Relaxed structures: R-3m LaSb5O12(10-14) on P2/c MgWO4(110)

1 cell of LaSb5O12(10-14) on 2 of MgWO4(110), with [1-210] along [1-10]; the film is strained by +0.5% and −2.2% in the plane and +0.9% along its normal. The learned potential PET-MAD placed the film on the substrate, for up to three pairs of terminations. DFT then relaxed up to 6 Å on each side of the interface, with the rest of the substrate held and the rest of the film rigid, and the same atoms of each slab alone.

The interface (6 La, 24 Mg, 168 O, 30 Sb and 24 W atoms), relaxed in r2SCAN+rVV10:
252
Lattice="-0.0356 7.3233 0 -9.8153 0 0 0 0 57.6" pbc="T T F"
O -9.12 4.562 6.537
O -4.212 4.562 6.537
O -6.928 3.343 7.775
O -2.021 3.343 7.775
W -8.438 4.323 8.07
W -3.53 4.323 8.07
O -7.752 6.041 8.426
O -2.844 6.041 8.426
O -9.291 2.422 8.478
O -4.383 2.422 8.478
Mg -8.338 0.68 8.636
Mg -3.431 0.68 8.636
O -6.551 1.077 9.29
O -1.643 1.077 9.29
O -5.103 4.629 9.254
O -0.196 4.629 9.254
W -5.972 2.811 9.571
W -1.065 2.811 9.571
Mg -6.131 6.301 9.663
Mg -1.224 6.301 9.663
O -7.484 3.688 10.177
O -2.576 3.688 10.177
O -9.265 7.303 10.289
O -4.357 7.303 10.289
O -5.254 2.617 11.219
O -0.347 2.617 11.219
O -6.997 6.275 11.438
O -2.089 6.275 11.438
Mg -8.494 3.545 11.919
Mg -3.587 3.545 11.919
W -8.544 7.258 11.941
W -3.636 7.258 11.941
O -7.75 1.538 12.126
O -2.843 1.538 12.126
O -9.45 5.347 12.183
O -4.543 5.347 12.183
O -5.144 0.247 12.978
O -0.236 0.247 12.978
O -6.817 4.041 13.015
O -1.909 4.041 13.015
Mg -6.063 2.055 13.192
Mg -1.156 2.055 13.192
W -6.081 5.661 13.237
W -1.173 5.661 13.237
O -7.633 6.636 13.748
O -2.726 6.636 13.748
O -9.271 2.985 13.885
O -4.363 2.985 13.885
O -5.345 5.57 14.87
O -0.437 5.57 14.87
O -6.983 1.92 15.007
O -2.075 1.92 15.007
W -8.535 2.894 15.518
W -3.627 2.894 15.518
Mg -8.553 6.501 15.564
Mg -3.645 6.501 15.564
O -7.799 4.515 15.74
O -2.891 4.515 15.74
O -9.437 0.985 15.777
O -4.529 0.985 15.777
O -5.18 3.209 16.572
O -0.272 3.209 16.572
O -6.853 7.003 16.609
O -1.945 7.003 16.609
W -6.081 1.3 16.831
W -1.173 1.3 16.831
Mg -6.099 5.017 16.786
Mg -1.191 5.017 16.786
O -7.633 2.275 17.342
O -2.726 2.275 17.342
O -9.306 5.948 17.479
O -4.399 5.948 17.479
O -5.345 1.209 18.465
O -0.437 1.209 18.465
O -7.018 4.882 18.602
O -2.111 4.882 18.602
W -8.571 5.857 19.112
W -3.663 5.857 19.112
Mg -8.553 2.14 19.158
Mg -3.645 2.14 19.158
O -7.799 0.154 19.334
O -2.891 0.154 19.334
O -9.472 3.948 19.372
O -4.564 3.948 19.372
O -6.853 2.642 20.204
O -1.945 2.642 20.204
O -5.215 6.172 20.166
O -0.308 6.172 20.166
Mg -6.099 0.657 20.38
Mg -1.191 0.657 20.38
W -6.117 4.263 20.426
W -1.209 4.263 20.426
O -7.669 5.237 20.936
O -2.761 5.237 20.936
O -9.306 1.587 21.073
O -4.399 1.587 21.073
O -5.381 4.172 22.059
O -0.473 4.172 22.059
O -7.018 0.521 22.196
O -2.111 0.521 22.196
W -8.571 1.496 22.706
W -3.663 1.496 22.706
Mg -8.588 5.102 22.752
Mg -3.681 5.102 22.752
O -7.835 3.117 22.929
O -2.927 3.117 22.929
O -9.508 6.91 22.966
O -4.6 6.91 22.966
O -5.208 1.802 23.755
O -0.296 1.818 23.773
O -6.912 5.603 23.809
O -1.957 5.616 23.813
Mg -6.158 3.599 24.008
Mg -1.216 3.619 23.985
W -6.147 7.208 24.017
W -1.245 7.242 24.023
O -7.654 0.895 24.512
O -2.759 0.862 24.543
O -4.458 4.53 24.633
O -9.35 4.545 24.779
O -5.488 7.114 25.662
O -0.453 7.182 25.653
O -2.154 3.439 25.763
O -7.109 3.474 25.831
W -3.699 4.34 26.244
Mg -8.48 0.848 26.295
Mg -3.741 0.729 26.436
W -8.633 4.427 26.417
O -4.631 2.547 26.515
O -3.059 6.025 26.461
O -7.99 6.111 26.7
O -9.457 2.558 26.791
Mg -1.391 6.511 27.283
O -1.931 1.173 27.444
O -5.248 4.717 27.353
O -6.916 1.305 27.541
O -0.398 4.764 27.487
W -6.145 2.951 27.716
Mg -6.195 6.431 27.652
W -1.294 2.85 27.813
O -2.805 3.836 28.129
O -4.483 0.129 28.213
O -7.582 3.934 28.206
O -5.164 2.652 29.239
O -0.851 2.645 29.479
Sb -5.188 0.718 29.844
O -6.271 6.34 29.83
O -8.891 6.862 30.025
Sb -0.984 6.708 30.186
O -6.69 1.312 30.866
O -3.83 0.763 31.175
O -1.032 5.156 31.349
La -2.641 3.185 31.426
O -3.838 5.131 31.373
Sb -7.483 6.859 31.374
O -1.183 0.721 31.536
O -0.108 2.972 32.433
O -8.209 5.323 32.422
Sb -4.016 6.534 32.662
O -6.001 6.631 32.688
O -8.262 0.688 32.757
Sb -0.174 4.812 33.11
Sb -0.278 1.172 33.225
Sb -6.24 3.037 33.529
O -4.259 3.028 33.48
O -2.098 1.632 33.738
O -2.029 4.375 33.674
O -0.419 6.616 33.894
O -9.104 4.424 34.82
O -6.287 1.596 34.881
Sb -2.837 3.035 34.882
O -6.271 4.489 34.875
La -7.733 6.692 34.873
O -9.258 1.537 34.971
O -5.283 6.7 35.876
O -3.581 1.653 36.068
O -3.606 4.413 36.062
Sb -9.269 3.045 36.242
O -1.426 3.054 36.27
Sb -5.412 1.207 36.615
Sb -5.431 4.869 36.614
O -9.437 6.687 36.962
Sb -1.592 6.692 36.986
O -7.242 0.764 37.164
O -7.256 5.328 37.167
O -5.572 3.038 37.356
O -1.639 0.823 38.342
La -3.101 3.04 38.348
O -1.641 5.244 38.34
Sb -8.027 6.701 38.349
O -4.562 0.834 38.359
O -4.564 5.251 38.355
O -0.625 3.039 39.343
O -8.763 0.752 39.529
O -8.774 5.315 39.535
O -6.619 6.715 39.738
Sb -4.647 6.706 39.709
Sb -0.773 1.207 40.082
Sb -0.789 4.869 40.083
O -4.779 3.025 40.429
Sb -6.75 3.03 40.454
O -2.598 1.666 40.635
O -2.62 4.425 40.632
O -0.95 6.699 40.823
O -9.722 1.589 41.822
O -6.799 1.583 41.807
Sb -3.369 3.039 41.816
O -9.755 4.496 41.827
O -6.832 4.485 41.809
La -8.294 6.701 41.816
O -5.818 6.7 42.81
O -4.116 1.653 43.003
O -4.141 4.413 42.996
Sb -9.804 3.045 43.176
O -1.961 3.054 43.205
Sb -5.966 4.869 43.549
Sb -5.947 1.207 43.55
Sb -2.127 6.692 43.921
O -0.156 6.687 43.897
O -7.777 0.764 44.099
O -7.791 5.328 44.102
O -6.107 3.038 44.291
O -5.096 0.843 45.3
O -2.208 0.789 45.325
La -3.665 3.049 45.331
O -2.143 5.23 45.269
O -5.062 5.272 45.267
Sb -8.565 6.697 45.265
O -1.151 3.007 46.32
O -9.309 0.731 46.471
O -9.29 5.322 46.473
Sb -5.13 6.704 46.624
O -7.121 6.644 46.652
Sb -1.302 4.863 47.028
Sb -1.353 1.182 47.065
O -5.341 3.072 47.442
O -3.132 4.399 47.527
O -3.171 1.669 47.664
Sb -7.313 2.922 47.672
O -1.438 6.679 47.791
La -8.647 6.8 48.56
O -7.429 1.339 48.782
O -0.435 1.522 48.803
Sb -3.906 3.129 48.841
O -0.396 4.5 48.763
O -7.424 4.353 49.198
O -4.662 4.718 49.725
O -5.008 1.887 49.965
Sb -0.532 3.037 50.063
O -2.454 3.065 50.146
Sb -6.229 4.405 50.796
O -5.722 2.494 51.064

The strained slab of R-3m LaSb5O12(10-14) alone (6 La, 72 O and 30 Sb atoms), relaxed in r2SCAN+rVV10:
108
Lattice="-0.0356 7.3233 0 -9.8153 0 0 0 0 35.84" pbc="T T F"
O -3.912 2.055 7.059
O -5.975 6.409 7.674
O -8.746 6.794 7.747
Sb -4.984 0.753 7.822
Sb -0.874 6.712 7.819
O -6.572 1.42 8.62
O -1.01 0.839 9.098
O -1.076 5.195 9.054
Sb -7.398 6.902 9.128
La -2.735 3.072 9.226
O -3.763 0.497 9.274
O -3.982 4.933 9.268
O -0.077 3.006 10.111
O -8.197 5.358 10.15
O -8.21 0.741 10.467
O -6.034 6.656 10.54
Sb -4.064 6.307 10.614
Sb -0.174 4.832 10.8
Sb -0.243 1.201 10.889
Sb -6.244 3.021 11.273
O -4.257 2.965 11.257
O -2.07 1.636 11.417
O -2.008 4.361 11.42
O -0.423 6.65 11.55
O -9.121 4.437 12.54
O -6.297 1.593 12.63
Sb -2.808 3.017 12.618
O -6.25 4.488 12.601
La -7.739 6.687 12.595
O -9.255 1.551 12.666
O -5.265 6.692 13.604
O -3.563 1.645 13.796
O -3.588 4.405 13.79
Sb -9.251 3.036 13.97
O -1.408 3.045 13.999
Sb -5.394 1.199 14.344
Sb -5.413 4.861 14.342
O -9.419 6.678 14.69
Sb -1.574 6.684 14.714
O -7.224 0.755 14.893
O -7.238 5.319 14.896
O -5.554 3.029 15.084
O -4.544 0.826 16.087
O -1.621 0.815 16.07
La -3.083 3.031 16.077
O -4.546 5.243 16.083
O -1.623 5.236 16.068
Sb -8.009 6.692 16.077
O -0.607 3.03 17.071
O -8.745 0.743 17.257
O -8.756 5.306 17.264
Sb -4.629 6.698 17.437
O -6.601 6.707 17.466
Sb -0.755 1.199 17.81
Sb -0.771 4.86 17.811
Sb -6.731 3.022 18.182
O -4.761 3.017 18.157
O -2.58 1.658 18.363
O -2.602 4.417 18.36
O -0.932 6.691 18.552
O -6.78 1.574 19.536
Sb -3.351 3.031 19.545
O -6.814 4.477 19.537
La -8.276 6.693 19.544
O -9.704 1.581 19.55
O -9.737 4.487 19.555
O -5.8 6.692 20.538
O -4.098 1.645 20.731
O -4.123 4.405 20.725
Sb -9.786 3.036 20.904
O -1.943 3.045 20.933
Sb -5.929 1.199 21.279
Sb -5.948 4.861 21.277
Sb -2.109 6.684 21.649
O -0.138 6.678 21.625
O -7.759 0.755 21.827
O -7.773 5.319 21.831
O -6.089 3.029 22.019
O -5.077 0.834 23.028
O -2.125 5.222 22.997
O -5.044 5.263 22.995
Sb -8.547 6.689 22.993
O -2.19 0.78 23.054
La -3.647 3.04 23.059
O -1.133 2.999 24.048
O -9.291 0.723 24.199
O -9.272 5.314 24.201
O -7.103 6.636 24.381
Sb -5.112 6.696 24.352
Sb -1.335 1.174 24.793
Sb -1.284 4.854 24.756
O -5.323 3.064 25.17
O -3.114 4.391 25.255
O -3.153 1.661 25.392
Sb -7.295 2.914 25.4
O -1.42 6.67 25.52
La -8.629 6.792 26.288
O -7.411 1.33 26.51
O -0.417 1.513 26.531
O -0.378 4.492 26.491
Sb -3.888 3.121 26.57
O -7.406 4.345 26.927
O -4.644 4.71 27.453
O -4.99 1.879 27.693
Sb -0.513 3.029 27.791
O -2.436 3.056 27.874
Sb -6.21 4.396 28.524
O -5.704 2.486 28.793

The interface (6 La, 24 Mg, 168 O, 30 Sb and 24 W atoms), relaxed in r2SCAN+rVV10:
252
Lattice="-0.0356 7.3233 0 -9.8153 0 0 0 0 57.6" pbc="T T F"
O -5.675 1.623 6.942
O -0.767 1.623 6.942
O -6.195 5.766 6.854
O -1.287 5.766 6.854
Mg -5.922 3.64 7.513
Mg -1.015 3.64 7.513
W -6.194 0.046 7.662
W -1.287 0.046 7.662
O -7.866 0.399 8.052
O -2.958 0.399 8.052
O -9.114 4.314 8.153
O -4.206 4.314 8.153
O -5.393 7.082 9.224
O -0.485 7.082 9.224
O -6.899 3.335 9.257
O -1.992 3.335 9.257
W -8.479 4.274 9.798
W -3.571 4.274 9.798
Mg -8.534 0.541 9.921
Mg -3.627 0.541 9.921
O -9.391 2.377 10.09
O -4.483 2.377 10.09
O -7.771 5.898 10.058
O -2.863 5.898 10.058
O -5.141 4.605 10.84
O -0.233 4.605 10.84
O -6.806 1.111 10.925
O -1.898 1.111 10.925
W -6.03 2.708 11.145
W -1.123 2.708 11.145
Mg -6.077 6.408 11.088
Mg -1.169 6.408 11.088
O -7.58 3.671 11.636
O -2.672 3.671 11.636
O -9.251 0.013 11.809
O -4.343 0.013 11.809
O -5.31 2.607 12.781
O -0.402 2.607 12.781
O -6.983 6.281 12.918
O -2.075 6.281 12.918
W -8.535 7.255 13.429
W -3.627 7.255 13.429
Mg -8.517 3.538 13.475
Mg -3.61 3.538 13.475
O -7.763 1.552 13.651
O -2.856 1.552 13.651
O -9.437 5.346 13.689
O -4.529 5.346 13.689
O -5.144 0.247 14.483
O -0.236 0.247 14.483
O -6.817 4.041 14.52
O -1.909 4.041 14.52
Mg -6.063 2.055 14.697
Mg -1.156 2.055 14.697
W -6.081 5.661 14.743
W -1.173 5.661 14.743
O -7.633 6.636 15.253
O -2.726 6.636 15.253
O -9.271 2.985 15.39
O -4.363 2.985 15.39
O -5.345 5.57 16.376
O -0.437 5.57 16.376
O -6.983 1.92 16.513
O -2.075 1.92 16.513
W -8.535 2.894 17.023
W -3.627 2.894 17.023
Mg -8.553 6.501 17.069
Mg -3.645 6.501 17.069
O -7.799 4.515 17.245
O -2.891 4.515 17.245
O -9.437 0.985 17.283
O -4.529 0.985 17.283
O -5.18 3.209 18.077
O -0.272 3.209 18.077
O -6.853 7.003 18.115
O -1.945 7.003 18.115
W -6.081 1.3 18.337
W -1.173 1.3 18.337
Mg -6.099 5.017 18.291
Mg -1.191 5.017 18.291
O -7.633 2.275 18.847
O -2.726 2.275 18.847
O -9.306 5.948 18.984
O -4.399 5.948 18.984
O -5.345 1.209 19.97
O -0.437 1.209 19.97
O -7.018 4.882 20.107
O -2.111 4.882 20.107
W -8.571 5.857 20.618
W -3.663 5.857 20.618
Mg -8.553 2.14 20.663
Mg -3.645 2.14 20.663
O -7.799 0.154 20.84
O -2.891 0.154 20.84
O -9.472 3.948 20.877
O -4.564 3.948 20.877
O -6.853 2.642 21.709
O -1.945 2.642 21.709
O -5.215 6.172 21.672
O -0.308 6.172 21.672
Mg -6.099 0.657 21.886
Mg -1.191 0.657 21.886
W -6.117 4.263 21.931
W -1.209 4.263 21.931
O -7.669 5.237 22.442
O -2.761 5.237 22.442
O -9.306 1.587 22.579
O -4.399 1.587 22.579
O -5.362 4.172 23.544
O -0.461 4.192 23.559
O -2.124 0.522 23.685
O -6.987 0.545 23.772
W -8.592 1.524 24.223
W -3.628 1.51 24.196
Mg -8.59 5.119 24.319
Mg -3.669 5.132 24.259
O -7.838 3.139 24.407
O -2.892 3.121 24.374
O -9.485 6.936 24.519
O -4.596 6.927 24.631
O -5.168 1.802 25.343
O -0.303 1.85 25.251
O -6.826 5.652 25.29
O -1.954 5.658 25.261
Mg -6.116 3.598 25.385
Mg -1.194 3.672 25.51
W -6.216 7.294 25.585
W -1.226 7.255 25.579
O -2.687 1.022 26.003
O -7.72 0.943 26.063
O -4.421 4.342 26.052
O -9.304 4.434 26.311
O -6.944 3.41 27.178
O -0.558 7.209 27.204
O -1.976 3.833 27.299
O -5.608 0.063 27.411
Mg -3.776 0.929 27.619
W -3.622 4.45 27.638
O -3.317 6.253 27.631
O -7.805 6.024 27.721
W -8.396 4.084 27.835
Mg -8.7 0.592 28.083
O -9.127 2.581 28.467
O -3.834 2.634 28.627
O -5.191 4.755 28.694
Sb -6.344 6.216 29.046
O -0.148 5.592 29.653
O -7.55 4.641 29.775
Sb -2.077 5.58 29.892
O -7.775 7.316 29.917
O -5.12 6.899 30.434
La -3.878 2.283 31.067
Sb -8.59 5.774 31.056
O -2.215 7.132 31.052
O -2.194 4.152 31.195
O -5.146 4.064 31.363
O -1.15 2.008 32.116
O -9.295 4.346 32.234
Sb -5.146 5.756 32.226
O -9.377 7.099 32.239
O -7.123 5.864 32.359
Sb -1.346 0.201 32.826
Sb -1.285 3.799 32.882
O -5.344 1.874 33.18
Sb -7.309 1.999 33.221
O -3.146 0.608 33.397
O -3.125 3.373 33.452
O -1.466 5.665 33.543
O -7.345 3.461 34.541
O -7.391 0.569 34.586
O -0.463 0.561 34.566
Sb -3.915 1.98 34.567
O -0.401 3.456 34.588
La -8.825 5.697 34.553
O -6.365 5.65 35.561
O -4.688 3.363 35.747
O -4.663 0.603 35.754
Sb -0.535 1.994 35.927
O -2.508 2.003 35.956
Sb -6.493 0.157 36.301
Sb -6.513 3.819 36.3
O -0.703 5.637 36.648
Sb -2.674 5.642 36.672
O -8.338 4.278 36.853
O -8.359 7.037 36.85
O -6.654 1.988 37.042
La -4.183 1.989 38.034
O -5.646 4.201 38.04
O -2.723 4.194 38.026
Sb -9.109 5.651 38.035
O -5.679 7.107 38.045
O -2.756 7.097 38.027
O -1.707 1.989 39.029
O -0.04 4.265 39.221
O -0.065 7.025 39.215
O -7.7 5.665 39.424
Sb -5.728 5.656 39.395
Sb -1.855 0.157 39.767
Sb -1.871 3.819 39.769
Sb -7.831 1.98 40.139
O -5.86 1.975 40.115
O -3.68 0.616 40.321
O -3.701 3.375 40.318
O -2.031 5.649 40.509
O -7.88 0.533 41.493
O -0.988 0.539 41.508
Sb -4.451 1.989 41.502
O -7.913 3.435 41.495
O -1.022 3.446 41.513
La -9.375 5.651 41.502
O -6.9 5.65 42.496
O -5.198 0.603 42.689
O -5.223 3.363 42.682
O -3.043 2.003 42.891
Sb -1.07 1.994 42.862
Sb -7.028 0.157 43.236
Sb -7.048 3.819 43.235
Sb -3.209 5.642 43.607
O -1.238 5.637 43.582
O -8.873 4.278 43.788
O -8.894 7.037 43.785
O -7.188 1.988 43.977
La -4.747 1.999 45.017
O -6.144 4.221 44.953
O -3.224 4.18 44.955
Sb -9.646 5.647 44.95
O -6.213 7.116 44.986
O -3.325 7.062 45.011
O -2.233 1.957 46.006
O -0.556 4.272 46.159
O -0.611 7.004 46.156
O -8.203 5.594 46.338
Sb -6.211 5.654 46.31
Sb -2.383 3.812 46.713
Sb -2.435 0.132 46.751
O -6.423 2.022 47.128
O -4.213 3.349 47.212
O -4.253 0.619 47.35
Sb -8.395 1.872 47.358
O -2.52 5.629 47.477
La -9.729 5.75 48.246
O -1.478 3.45 48.449
O -8.511 0.289 48.467
O -1.517 0.471 48.489
Sb -4.987 2.079 48.527
O -8.505 3.303 48.884
O -5.744 3.668 49.411
O -6.09 0.837 49.65
Sb -1.613 1.987 49.749
O -3.535 2.015 49.832
Sb -7.31 3.354 50.482
O -6.804 1.444 50.75
